Relaxed structures from a DFT study of B on Si's site at the Si core of the basal 90° Shockley partial in SiC (P63mc)

They can include metastable forms and reference structures, such as a clean host or a free molecule. Learned potentials proposed many of the starting structures, and made any amorphous part.

The defect in the dipole's cell (BC448Si447, charge +2, net moment 1 μB), relaxed in r2SCAN:
896
Lattice="19.5527 -20.1928 -1.5565 17.7566 20.1928 1.5522 0 0 12.3107" pbc="T T T"
Si 8.97 -2.386 -0.184
C 8.885 -5.505 -0.063
C 17.584 -17.954 -0.025
Si 19.38 -17.336 -0.016
C 19.461 -15.445 -0.016
Si 15.96 -14.776 -0.019
Si 21.251 -14.824 -0.014
C 15.978 -12.893 -0.016
C 21.286 -12.923 -0.014
Si 14.216 -12.261 -0.017
Si 19.518 -12.286 -0.013
Si 24.855 -12.317 -0.019
C 14.207 -10.394 -0.015
C 19.52 -10.396 -0.011
C 24.863 -10.405 -0.012
Si 12.431 -9.783 -0.017
Si 17.743 -9.762 -0.011
Si 23.08 -9.767 -0.009
Si 28.431 -9.764 -0.013
C 12.41 -7.913 -0.02
C 17.716 -7.872 -0.008
C 23.065 -7.858 -0.004
C 28.433 -7.829 -0.005
Si 8.88 -7.353 -0.037
Si 14.169 -7.278 -0.011
Si 19.484 -7.245 -0.004
Si 24.844 -7.222 -0.002
Si 30.219 -7.191 -0.009
C 14.127 -5.402 -0.005
C 19.43 -5.355 0.001
C 24.807 -5.313 0.005
C 30.227 -5.252 -0.007
Si 10.64 -4.885 -0.018
Si 5.403 -4.814 -0.022
Si 15.87 -4.747 0
Si 21.192 -4.719 0.004
Si 26.588 -4.662 0.018
Si 32.047 -4.658 -0.009
C 10.65 -3.055 -0.006
C 5.483 -2.928 -0.02
C 15.774 -2.856 0.011
C 21.084 -2.821 0.008
C 26.51 -2.749 0.045
C 32.096 -2.731 -0.012
Si 13.987 -2.252 0.01
Si 3.782 -2.24 0.008
Si 19.265 -2.205 0.01
Si 24.645 -2.166 0.025
Si 30.291 -2.04 0.009
C 13.791 -0.364 0.035
C 19.075 -0.318 0.016
C 24.396 -0.275 0.048
C 35.995 -0.296 -0.019
C 30.471 -0.111 0.048
Si 17.253 0.311 0.023
Si 22.573 0.342 0.035
C 4.048 -0.347 0.067
Si 5.93 0.241 0.121
Si 11.994 0.23 0.076
Si 27.646 0.538 0.098
Si 9.407 0.204 1.204
C 8.067 -3.029 1.363
C 8.973 2.095 1.414
C 20.232 -17.979 1.526
C 22.123 -15.468 1.527
C 16.815 -15.422 1.519
Si 23.925 -14.855 1.521
Si 18.596 -14.801 1.522
C 13.333 -12.874 1.521
C 18.628 -12.909 1.524
C 23.955 -12.943 1.522
Si 16.864 -12.273 1.524
Si 22.181 -12.301 1.526
C 11.551 -10.408 1.521
C 16.861 -10.393 1.526
C 22.188 -10.401 1.529
C 27.538 -10.41 1.524
Si 9.774 -9.806 1.52
Si 15.086 -9.769 1.525
Si 20.407 -9.766 1.53
Si 25.757 -9.765 1.528
C 9.763 -7.944 1.509
C 15.061 -7.889 1.526
C 20.384 -7.867 1.534
C 25.752 -7.842 1.536
Si 11.527 -7.321 1.525
Si 16.821 -7.254 1.532
Si 22.158 -7.24 1.536
Si 27.535 -7.197 1.538
C 6.251 -5.459 1.514
C 11.505 -5.462 1.53
C 16.769 -5.37 1.538
C 22.106 -5.343 1.543
C 27.521 -5.272 1.55
Si 8.024 -4.878 1.457
Si 13.238 -4.784 1.533
Si 18.521 -4.729 1.541
Si 23.876 -4.704 1.546
Si 29.319 -4.609 1.534
C 2.877 -2.871 1.538
C 13.166 -2.894 1.547
C 18.414 -2.835 1.549
C 29.302 -2.651 1.53
Si 6.367 -2.36 1.525
Si 11.393 -2.309 1.53
Si 33.089 -2.152 1.516
C 1.334 -0.316 1.544
C 33.348 -0.259 1.48
Si 35.163 0.351 1.511
B 30.332 0.645 1.478
C 3.353 2.192 1.547
C 30.15 2.242 1.526
Si 5.186 2.794 1.543
Si 10.759 2.758 1.518
Si 31.903 2.938 1.531
C 5.252 4.695 1.535
C 10.694 4.661 1.533
C 16.078 4.713 1.548
C 26.696 4.817 1.549
C 31.939 4.805 1.53
Si 7.061 5.305 1.509
Si 12.475 5.318 1.543
Si 17.847 5.355 1.549
Si 28.449 5.462 1.534
C 7.08 7.227 1.528
C 12.448 7.231 1.543
C 17.804 7.25 1.546
C 23.13 7.266 1.545
C 28.436 7.32 1.534
Si 10.657 7.855 1.54
Si 16.016 7.873 1.546
Si 21.349 7.881 1.545
Si 26.66 7.915 1.54
C 10.657 9.778 1.544
C 16.006 9.77 1.545
C 21.332 9.758 1.543
C 26.647 9.772 1.534
Si 14.227 10.41 1.545
Si 19.559 10.394 1.544
Si 24.869 10.38 1.538
C 24.864 12.246 1.534
C 14.242 12.322 1.547
C 19.568 12.286 1.543
Si 16.033 12.937 1.546
Si 21.344 12.896 1.541
C 16.08 14.834 1.547
C 21.382 14.779 1.541
Si 17.88 15.453 1.547
Si 16.238 18.001 1.546
C 23.768 -2.804 1.555
Si 16.61 -2.217 1.552
Si 21.935 -2.195 1.552
Si 27.417 -2.116 1.588
C 11.157 -0.419 1.597
C 16.405 -0.331 1.57
C 21.724 -0.308 1.555
Si 3.148 0.301 1.563
Si 14.578 0.287 1.591
Si 19.914 0.322 1.555
Si 25.221 0.394 1.587
C 14.394 2.18 1.556
C 19.751 2.214 1.553
C 25.024 2.267 1.564
Si 16.165 2.822 1.554
Si 21.493 2.856 1.554
Si 26.728 2.965 1.588
C 21.416 4.737 1.551
Si 23.164 5.388 1.551
C 17.986 17.351 1.551
C 27.191 -0.215 1.693
C 6.741 -0.525 1.757
C 8.274 -0.527 2.471
C 30.733 -0.14 2.824
Si 8.803 -2.358 2.906
Si 8.88 -7.34 3.044
C 8.874 -5.481 3.02
Si 30.347 -2.037 3.005
Si 32.542 0.398 3.012
Si 7.946 2.717 2.972
C 7.959 4.641 3.027
C 17.575 -17.958 3.054
Si 19.373 -17.338 3.062
C 19.456 -15.447 3.062
Si 15.959 -14.773 3.059
Si 21.247 -14.824 3.064
C 15.98 -12.892 3.062
C 21.284 -12.923 3.064
Si 14.216 -12.267 3.062
Si 19.515 -12.287 3.065
Si 24.857 -12.319 3.059
C 14.208 -10.399 3.063
C 19.519 -10.397 3.068
C 24.865 -10.406 3.067
Si 12.434 -9.789 3.06
Si 17.742 -9.764 3.067
Si 23.08 -9.768 3.069
Si 28.431 -9.763 3.066
C 12.416 -7.924 3.058
C 17.715 -7.873 3.07
C 23.065 -7.858 3.075
C 28.433 -7.829 3.075
Si 14.171 -7.279 3.064
Si 19.483 -7.246 3.074
Si 24.844 -7.222 3.076
Si 30.219 -7.191 3.069
C 14.13 -5.403 3.068
C 19.428 -5.356 3.08
C 24.806 -5.314 3.085
C 30.231 -5.254 3.069
Si 5.403 -4.82 3.064
Si 10.613 -4.829 3.051
Si 15.87 -4.744 3.077
Si 21.19 -4.72 3.084
Si 26.586 -4.659 3.092
Si 32.056 -4.667 3.065
C 5.488 -2.942 3.072
C 10.571 -2.935 3.059
C 15.771 -2.851 3.087
C 21.08 -2.824 3.093
C 32.122 -2.757 3.056
C 26.502 -2.745 3.113
Si 3.777 -2.249 3.078
Si 13.978 -2.246 3.092
Si 19.263 -2.205 3.09
Si 24.638 -2.173 3.095
C 3.966 -0.352 3.106
C 13.707 -0.364 3.147
C 19.071 -0.318 3.091
C 24.379 -0.286 3.086
C 35.985 -0.295 3.063
Si 5.763 0.238 3.145
Si 0.499 0.324 3.086
Si 17.26 0.311 3.098
Si 22.554 0.342 3.084
C 6.07 2.129 3.066
C 11.67 2.122 3.09
C 17.088 2.204 3.091
C 22.391 2.23 3.091
C 32.724 2.279 3.059
C 27.573 2.385 3.131
Si 2.492 2.83 3.089
Si 13.462 2.784 3.095
Si 18.841 2.84 3.089
Si 24.118 2.889 3.097
Si 34.502 2.887 3.067
Si 29.323 2.99 3.061
C 13.385 4.684 3.085
C 18.756 4.726 3.087
C 24.061 4.763 3.089
C 29.323 4.841 3.059
Si 9.764 5.279 3.067
Si 15.164 5.337 3.087
Si 20.513 5.368 3.087
Si 25.803 5.431 3.087
Si 31.086 5.452 3.07
C 9.761 7.21 3.077
C 15.127 7.242 3.085
C 20.472 7.255 3.084
C 25.782 7.295 3.078
Si 7.98 7.859 3.071
Si 13.336 7.865 3.084
Si 18.688 7.877 3.084
Si 24.003 7.895 3.081
Si 29.319 7.926 3.073
C 13.33 9.776 3.084
C 18.674 9.764 3.083
C 23.987 9.76 3.078
Si 11.55 10.426 3.082
Si 16.898 10.403 3.083
Si 22.213 10.386 3.08
C 16.913 12.303 3.083
C 22.215 12.265 3.079
C 11.558 12.359 3.085
Si 18.696 12.919 3.083
Si 23.988 12.866 3.072
Si 13.355 12.968 3.082
C 18.743 14.81 3.084
C 13.387 14.879 3.081
Si 20.531 15.426 3.082
Si 15.204 15.479 3.083
C 15.299 17.381 3.081
Si 18.9 17.98 3.09
Si 11.824 0.221 3.192
Si 27.797 0.554 3.367
Si 8.338 0.212 4.294
Si 29.943 0.548 4.374
C 8.052 -3.008 4.497
C 8.8 2.08 4.504
C 20.229 -17.978 4.6
C 22.122 -15.467 4.601
C 16.809 -15.429 4.597
Si 23.924 -14.854 4.596
Si 18.592 -14.806 4.601
C 13.329 -12.883 4.599
C 18.625 -12.912 4.603
C 23.955 -12.943 4.598
Si 16.862 -12.275 4.602
Si 22.181 -12.301 4.603
C 11.551 -10.409 4.598
C 16.86 -10.394 4.605
C 22.189 -10.4 4.607
C 27.538 -10.412 4.601
Si 9.774 -9.807 4.594
Si 15.086 -9.768 4.602
Si 20.407 -9.766 4.607
Si 25.758 -9.764 4.606
C 9.764 -7.946 4.582
C 15.06 -7.887 4.604
C 20.386 -7.865 4.612
C 25.754 -7.839 4.614
Si 11.525 -7.319 4.588
Si 16.82 -7.254 4.609
Si 22.16 -7.237 4.615
Si 27.537 -7.192 4.617
C 6.252 -5.465 4.596
C 11.504 -5.456 4.583
C 16.767 -5.369 4.615
C 22.111 -5.338 4.623
C 27.522 -5.254 4.629
Si 8.016 -4.868 4.556
Si 13.244 -4.795 4.607
Si 18.52 -4.729 4.62
Si 23.883 -4.698 4.628
Si 29.321 -4.595 4.599
C 2.878 -2.866 4.618
C 13.181 -2.915 4.619
C 18.412 -2.835 4.628
C 23.785 -2.793 4.644
C 29.309 -2.598 4.582
Si 11.412 -2.363 4.63
Si 6.37 -2.301 4.608
Si 16.61 -2.217 4.628
Si 21.938 -2.192 4.633
Si 33.092 -2.162 4.589
C 1.348 -0.317 4.634
C 16.418 -0.33 4.636
C 21.718 -0.304 4.623
C 33.315 -0.268 4.572
Si 14.602 0.289 4.648
Si 19.903 0.325 4.629
Si 35.142 0.347 4.598
Si 25.117 0.374 4.641
C 3.368 2.186 4.631
C 14.41 2.182 4.629
C 19.745 2.215 4.629
C 24.988 2.266 4.642
C 30.143 2.381 4.596
Si 10.689 2.685 4.602
Si 5.205 2.779 4.626
Si 16.173 2.826 4.629
Si 21.485 2.859 4.625
Si 31.901 2.945 4.599
Si 26.692 2.98 4.647
C 10.661 4.621 4.613
C 5.259 4.684 4.615
C 16.083 4.715 4.626
C 21.414 4.74 4.625
C 26.681 4.829 4.634
C 31.946 4.812 4.607
Si 7.068 5.291 4.589
Si 12.458 5.298 4.62
Si 17.85 5.356 4.626
Si 23.16 5.397 4.621
Si 28.444 5.448 4.61
C 7.083 7.219 4.606
C 12.44 7.22 4.62
C 17.806 7.251 4.624
C 23.129 7.272 4.619
C 28.436 7.312 4.611
Si 10.655 7.856 4.616
Si 16.018 7.874 4.623
Si 21.348 7.883 4.622
Si 26.66 7.911 4.616
C 10.657 9.778 4.619
C 16.006 9.77 4.621
C 21.331 9.759 4.62
C 26.646 9.768 4.611
Si 14.228 10.413 4.62
Si 19.558 10.394 4.621
Si 24.87 10.381 4.615
C 24.865 12.25 4.611
C 14.242 12.325 4.62
C 19.568 12.285 4.621
Si 16.033 12.937 4.621
Si 21.343 12.896 4.619
C 16.08 14.835 4.62
C 21.381 14.777 4.62
Si 17.88 15.454 4.623
C 17.985 17.354 4.627
Si 16.235 18.001 4.621
Si 27.366 -2.089 4.664
C 6.59 -0.405 4.687
Si 3.175 0.296 4.663
C 11.028 -0.533 4.84
C 26.884 -0.239 4.781
C 9.483 -0.554 5.515
Si 8.97 -2.386 5.971
C 30.602 -0.206 6.018
C 17.578 -17.96 6.128
Si 19.375 -17.339 6.137
C 19.458 -15.448 6.139
Si 15.951 -14.784 6.135
Si 21.249 -14.825 6.141
C 15.975 -12.899 6.139
C 21.285 -12.924 6.142
Si 14.214 -12.264 6.136
Si 19.516 -12.287 6.141
Si 24.855 -12.317 6.137
C 14.206 -10.395 6.139
C 19.52 -10.397 6.145
C 24.864 -10.404 6.144
Si 12.43 -9.784 6.137
Si 17.743 -9.763 6.143
Si 23.082 -9.765 6.146
Si 28.432 -9.766 6.141
C 12.409 -7.914 6.135
C 17.717 -7.872 6.147
C 28.436 -7.834 6.149
Si 8.88 -7.353 6.119
Si 14.168 -7.278 6.144
Si 30.224 -7.201 6.137
C 8.885 -5.505 6.092
C 14.126 -5.402 6.15
C 30.242 -5.273 6.129
Si 10.64 -4.885 6.138
Si 5.402 -4.814 6.133
Si 32.064 -4.68 6.138
C 10.65 -3.055 6.149
C 5.482 -2.928 6.136
C 32.135 -2.77 6.127
Si 30.351 -2.103 6.105
C 35.985 -0.298 6.134
Si 32.479 0.387 6.098
C 11.698 2.123 6.146
C 32.699 2.265 6.136
Si 7.957 2.721 6.091
Si 34.489 2.877 6.145
Si 29.293 2.963 6.147
C 7.963 4.644 6.127
Si 9.764 5.282 6.147
Si 31.077 5.438 6.147
Si 7.98 7.859 6.148
Si 29.318 7.926 6.149
C 23.07 -7.853 6.152
Si 19.484 -7.245 6.151
Si 24.851 -7.216 6.154
C 19.429 -5.354 6.158
C 24.82 -5.3 6.166
Si 15.87 -4.746 6.155
Si 21.19 -4.718 6.162
Si 26.606 -4.642 6.187
C 15.774 -2.855 6.166
C 21.079 -2.819 6.171
C 26.552 -2.701 6.241
Si 13.987 -2.252 6.165
Si 3.781 -2.24 6.163
Si 19.261 -2.203 6.169
Si 24.647 -2.157 6.195
C 13.793 -0.364 6.191
C 4.046 -0.348 6.223
C 19.069 -0.315 6.176
C 24.293 -0.277 6.168
Si 11.995 0.23 6.231
Si 0.488 0.324 6.158
Si 17.249 0.312 6.18
Si 22.504 0.352 6.172
C 6.101 2.138 6.183
C 17.085 2.204 6.172
C 22.374 2.239 6.17
C 27.534 2.358 6.201
Si 2.488 2.832 6.163
Si 13.474 2.796 6.159
Si 18.841 2.84 6.17
Si 24.089 2.926 6.154
C 13.391 4.69 6.16
C 18.757 4.726 6.166
C 24.051 4.787 6.162
C 29.306 4.824 6.151
Si 15.168 5.341 6.162
Si 20.514 5.368 6.166
Si 25.797 5.444 6.167
C 9.762 7.212 6.154
C 15.129 7.243 6.161
C 20.473 7.255 6.162
C 25.78 7.304 6.159
Si 13.337 7.864 6.158
Si 18.689 7.877 6.163
Si 24.001 7.897 6.159
C 13.332 9.774 6.158
C 18.673 9.764 6.161
C 23.986 9.762 6.155
Si 11.552 10.421 6.157
Si 16.898 10.402 6.16
Si 22.212 10.386 6.158
C 11.563 12.348 6.158
C 16.912 12.303 6.16
C 22.214 12.265 6.157
Si 18.695 12.919 6.16
Si 23.988 12.863 6.151
Si 13.358 12.961 6.158
C 18.742 14.811 6.161
C 13.394 14.869 6.156
Si 20.531 15.429 6.161
Si 15.207 15.475 6.159
C 15.302 17.378 6.156
Si 18.901 17.98 6.169
Si 5.929 0.241 6.277
Si 27.252 0.561 6.418
Si 9.407 0.204 7.359
C 8.066 -3.029 7.518
Si 8.024 -4.878 7.612
C 33.33 -0.271 7.636
Si 29.923 0.422 7.631
Si 25.035 0.527 7.65
C 8.973 2.096 7.57
C 20.23 -17.979 7.68
C 22.123 -15.468 7.681
C 16.814 -15.425 7.672
Si 23.924 -14.855 7.676
Si 18.594 -14.803 7.676
C 13.334 -12.872 7.675
C 18.627 -12.91 7.679
C 23.955 -12.943 7.677
Si 16.864 -12.273 7.677
Si 22.181 -12.3 7.68
C 11.551 -10.407 7.677
C 16.861 -10.393 7.68
C 22.189 -10.399 7.684
C 27.539 -10.412 7.68
Si 9.773 -9.805 7.675
Si 15.086 -9.769 7.679
Si 20.408 -9.765 7.684
Si 25.759 -9.765 7.683
C 9.762 -7.943 7.665
C 15.06 -7.889 7.681
C 20.386 -7.865 7.689
C 25.757 -7.84 7.691
Si 11.527 -7.321 7.68
Si 16.821 -7.254 7.686
Si 22.161 -7.236 7.692
Si 27.542 -7.201 7.692
C 6.251 -5.459 7.67
C 11.505 -5.462 7.686
C 16.768 -5.369 7.693
C 22.111 -5.338 7.699
C 27.546 -5.274 7.702
Si 13.238 -4.784 7.688
Si 18.52 -4.728 7.698
Si 23.882 -4.696 7.703
Si 29.368 -4.655 7.685
C 2.874 -2.871 7.694
C 13.166 -2.894 7.703
C 18.412 -2.833 7.707
C 23.774 -2.794 7.716
C 29.429 -2.744 7.679
Si 6.367 -2.36 7.681
Si 11.393 -2.309 7.685
Si 16.609 -2.216 7.709
Si 21.935 -2.19 7.711
Si 33.095 -2.167 7.67
Si 27.629 -2.124 7.746
C 1.328 -0.316 7.699
C 16.406 -0.33 7.729
C 21.718 -0.301 7.721
Si 3.145 0.301 7.719
Si 14.578 0.287 7.748
Si 19.906 0.326 7.718
Si 35.147 0.344 7.665
C 3.353 2.192 7.702
C 14.395 2.18 7.712
C 19.748 2.216 7.712
C 30.092 2.299 7.686
C 24.95 2.359 7.718
Si 5.185 2.793 7.698
Si 10.759 2.758 7.673
Si 16.167 2.823 7.71
Si 21.487 2.864 7.712
Si 31.875 2.911 7.678
Si 26.691 3 7.742
C 5.252 4.694 7.69
C 10.694 4.661 7.689
C 16.08 4.713 7.704
C 21.415 4.742 7.708
C 26.682 4.842 7.713
C 31.929 4.789 7.685
Si 7.061 5.304 7.664
Si 12.476 5.318 7.698
Si 17.849 5.355 7.705
Si 23.161 5.398 7.709
Si 28.441 5.469 7.687
C 7.08 7.227 7.683
C 12.448 7.231 7.698
C 17.806 7.25 7.702
C 23.13 7.272 7.701
C 28.434 7.325 7.688
Si 10.658 7.855 7.694
Si 16.017 7.873 7.701
Si 21.349 7.883 7.701
Si 26.658 7.919 7.695
C 10.658 9.777 7.697
C 16.006 9.77 7.7
C 21.331 9.759 7.698
C 26.645 9.774 7.69
Si 14.227 10.409 7.698
Si 19.558 10.395 7.699
Si 24.867 10.38 7.693
C 24.863 12.246 7.689
C 14.241 12.321 7.698
C 19.567 12.286 7.699
Si 16.033 12.935 7.699
Si 21.343 12.897 7.696
C 16.079 14.833 7.698
C 21.381 14.779 7.697
Si 17.879 15.452 7.7
C 17.984 17.35 7.704
Si 16.235 17.999 7.697
C 11.158 -0.419 7.752
C 28.085 -0.241 7.844
C 6.741 -0.525 7.912
C 8.274 -0.528 8.626
Si 8.803 -2.358 9.061
Si 7.946 2.717 9.127
C 17.576 -17.955 9.208
Si 19.375 -17.336 9.216
C 19.457 -15.445 9.216
Si 15.968 -14.764 9.211
Si 21.248 -14.823 9.218
C 15.985 -12.886 9.217
C 21.284 -12.922 9.219
Si 14.218 -12.262 9.215
Si 19.516 -12.286 9.219
Si 24.857 -12.319 9.214
C 14.209 -10.396 9.218
C 19.52 -10.396 9.222
C 24.865 -10.405 9.221
Si 12.434 -9.788 9.216
Si 17.742 -9.763 9.221
Si 23.082 -9.766 9.224
Si 28.432 -9.766 9.221
C 12.416 -7.923 9.214
C 17.716 -7.872 9.225
C 23.07 -7.853 9.229
C 28.436 -7.834 9.23
Si 8.88 -7.339 9.199
Si 14.17 -7.279 9.219
Si 19.484 -7.245 9.228
Si 24.851 -7.216 9.23
Si 30.225 -7.203 9.231
C 8.874 -5.48 9.175
C 14.129 -5.403 9.223
C 19.429 -5.354 9.235
C 24.822 -5.302 9.236
C 30.245 -5.276 9.239
Si 5.403 -4.82 9.219
Si 10.613 -4.829 9.206
Si 15.869 -4.744 9.232
Si 21.191 -4.718 9.239
Si 32.071 -4.688 9.226
Si 26.609 -4.646 9.231
C 5.487 -2.942 9.227
C 10.571 -2.935 9.214
C 15.77 -2.851 9.243
C 21.08 -2.82 9.248
C 32.154 -2.787 9.227
C 26.561 -2.707 9.228
Si 3.776 -2.249 9.233
Si 13.978 -2.246 9.247
Si 19.263 -2.204 9.247
Si 24.678 -2.154 9.225
Si 30.387 -2.112 9.219
C 24.442 -0.258 9.221
C 35.974 -0.296 9.221
C 30.777 -0.238 9.156
Si 0.494 0.324 9.242
Si 22.564 0.356 9.246
Si 32.545 0.381 9.182
C 6.07 2.129 9.221
C 11.671 2.122 9.245
C 17.09 2.204 9.249
C 32.717 2.267 9.21
Si 2.491 2.829 9.243
Si 18.844 2.841 9.25
Si 34.498 2.882 9.216
Si 29.304 3.024 9.221
C 7.959 4.641 9.182
C 13.386 4.684 9.24
C 18.757 4.726 9.245
C 29.316 4.864 9.22
Si 9.764 5.279 9.222
Si 15.165 5.337 9.243
Si 20.515 5.369 9.247
Si 31.087 5.455 9.223
C 9.762 7.21 9.232
C 15.127 7.242 9.24
C 20.473 7.256 9.241
C 25.782 7.304 9.239
Si 7.98 7.858 9.226
Si 13.337 7.865 9.239
Si 18.689 7.877 9.24
Si 24.002 7.898 9.241
Si 29.318 7.928 9.229
C 13.332 9.775 9.239
C 18.673 9.764 9.238
C 23.986 9.762 9.235
Si 11.551 10.423 9.237
Si 16.897 10.403 9.239
Si 22.212 10.387 9.236
C 16.911 12.303 9.239
C 22.214 12.266 9.235
C 11.56 12.353 9.24
Si 18.694 12.919 9.238
Si 23.987 12.866 9.228
Si 13.358 12.959 9.238
C 18.741 14.81 9.24
C 13.394 14.864 9.237
Si 20.53 15.427 9.238
Si 15.207 15.473 9.238
C 15.304 17.375 9.237
Si 18.896 17.98 9.245
C 3.965 -0.352 9.261
C 13.706 -0.364 9.303
C 19.076 -0.317 9.256
Si 5.763 0.238 9.3
Si 11.824 0.222 9.347
Si 17.262 0.312 9.258
C 22.386 2.237 9.255
C 27.555 2.385 9.276
Si 13.462 2.784 9.251
Si 24.099 2.923 9.279
C 24.055 4.785 9.258
Si 25.801 5.445 9.253
Si 27.891 0.582 9.541
Si 8.338 0.212 10.449
Si 29.978 0.595 10.627
C 9.764 -7.945 10.738
Si 11.526 -7.319 10.744
C 11.504 -5.456 10.739
Si 8.016 -4.868 10.711
C 8.052 -3.007 10.652
C 8.8 2.081 10.659
C 30.175 2.424 10.74
Si 31.924 2.968 10.746
Si 7.068 5.291 10.744
C 20.231 -17.976 10.755
C 22.123 -15.466 10.756
C 16.816 -15.42 10.752
Si 23.924 -14.853 10.751
Si 18.597 -14.801 10.756
C 13.333 -12.874 10.754
C 18.628 -12.908 10.758
C 23.955 -12.942 10.753
Si 16.865 -12.271 10.757
Si 22.181 -12.3 10.757
C 11.552 -10.407 10.755
C 16.861 -10.391 10.76
C 22.189 -10.4 10.761
C 27.538 -10.412 10.757
Si 9.775 -9.806 10.75
Si 15.086 -9.766 10.758
Si 20.408 -9.765 10.762
Si 25.758 -9.765 10.761
C 15.06 -7.886 10.76
C 20.387 -7.864 10.766
C 25.754 -7.84 10.768
Si 16.82 -7.254 10.764
Si 22.162 -7.236 10.769
Si 27.537 -7.193 10.768
C 6.252 -5.465 10.751
C 16.768 -5.37 10.77
C 22.115 -5.336 10.774
C 27.524 -5.257 10.777
Si 13.244 -4.795 10.762
Si 18.52 -4.729 10.775
Si 23.888 -4.692 10.775
Si 29.324 -4.602 10.767
C 2.878 -2.866 10.774
C 13.18 -2.915 10.774
C 18.411 -2.836 10.783
C 23.799 -2.782 10.774
C 29.314 -2.606 10.761
Si 11.412 -2.363 10.785
Si 6.37 -2.301 10.763
Si 16.61 -2.218 10.783
Si 21.951 -2.192 10.781
Si 33.088 -2.162 10.764
Si 27.382 -2.115 10.812
C 6.59 -0.405 10.842
C 1.348 -0.316 10.788
C 16.417 -0.331 10.792
C 21.758 -0.303 10.791
C 33.309 -0.264 10.753
Si 3.175 0.297 10.817
Si 14.602 0.289 10.804
Si 19.923 0.325 10.791
Si 25.174 0.387 10.812
Si 35.146 0.351 10.764
C 3.368 2.187 10.786
C 14.41 2.182 10.785
C 19.751 2.214 10.79
C 25.008 2.271 10.8
Si 10.689 2.685 10.757
Si 5.205 2.779 10.781
Si 16.173 2.826 10.785
Si 21.492 2.857 10.797
Si 26.709 2.983 10.802
C 10.661 4.621 10.768
C 5.259 4.684 10.77
C 16.083 4.715 10.781
C 21.416 4.738 10.787
C 26.689 4.829 10.794
C 31.957 4.829 10.759
Si 12.458 5.298 10.775
Si 17.85 5.356 10.782
Si 23.161 5.397 10.794
Si 28.449 5.458 10.774
C 7.083 7.219 10.761
C 12.44 7.22 10.776
C 17.806 7.251 10.779
C 23.129 7.272 10.782
C 28.437 7.318 10.771
Si 10.656 7.856 10.772
Si 16.017 7.874 10.778
Si 21.348 7.883 10.78
Si 26.66 7.915 10.776
C 10.658 9.778 10.776
C 16.006 9.771 10.777
C 21.331 9.76 10.776
C 26.646 9.771 10.768
Si 14.227 10.412 10.778
Si 19.558 10.395 10.777
Si 24.869 10.382 10.771
C 14.24 12.324 10.78
C 19.567 12.285 10.776
C 24.865 12.251 10.766
Si 16.032 12.937 10.779
Si 21.343 12.896 10.774
C 16.078 14.835 10.78
C 21.381 14.777 10.775
Si 17.879 15.454 10.78
C 17.982 17.354 10.785
Si 16.23 17.999 10.78
C 26.954 -0.255 10.893
C 11.027 -0.533 10.996
C 9.483 -0.554 11.67
Si 7.957 2.721 12.246
Si 0.495 0.326 12.314
Si 32.513 0.431 12.28
C 6.101 2.138 12.338
C 11.697 2.123 12.301
C 17.086 2.203 12.327
C 22.398 2.23 12.333
C 27.602 2.347 12.338
C 32.716 2.293 12.292
Si 2.489 2.833 12.318
Si 13.474 2.796 12.314
Si 18.842 2.838 12.327
Si 24.124 2.889 12.338
Si 34.505 2.89 12.3
Si 29.357 2.977 12.31
C 7.963 4.644 12.282
C 13.39 4.69 12.315
C 18.756 4.725 12.322
C 24.063 4.764 12.328
C 29.325 4.831 12.313
Si 9.764 5.282 12.302
Si 15.167 5.341 12.317
Si 20.513 5.367 12.324
Si 25.803 5.435 12.328
Si 31.09 5.451 12.302
C 9.762 7.212 12.309
C 15.128 7.244 12.317
C 20.472 7.254 12.319
C 25.781 7.298 12.316
Si 7.98 7.859 12.303
Si 13.337 7.864 12.314
Si 18.688 7.877 12.318
Si 24.003 7.896 12.318
Si 29.32 7.929 12.308
C 13.332 9.774 12.315
C 18.673 9.764 12.316
C 23.987 9.761 12.311
Si 11.552 10.422 12.317
Si 16.898 10.402 12.317
Si 22.213 10.386 12.314
C 11.562 12.349 12.324
C 16.912 12.303 12.317
C 22.215 12.265 12.312
Si 18.695 12.919 12.316
Si 23.988 12.864 12.307
Si 13.357 12.962 12.322
C 18.742 14.811 12.317
C 13.392 14.871 12.327
Si 20.531 15.429 12.317
Si 15.206 15.477 12.321
C 15.299 17.38 12.323
Si 18.901 17.981 12.325
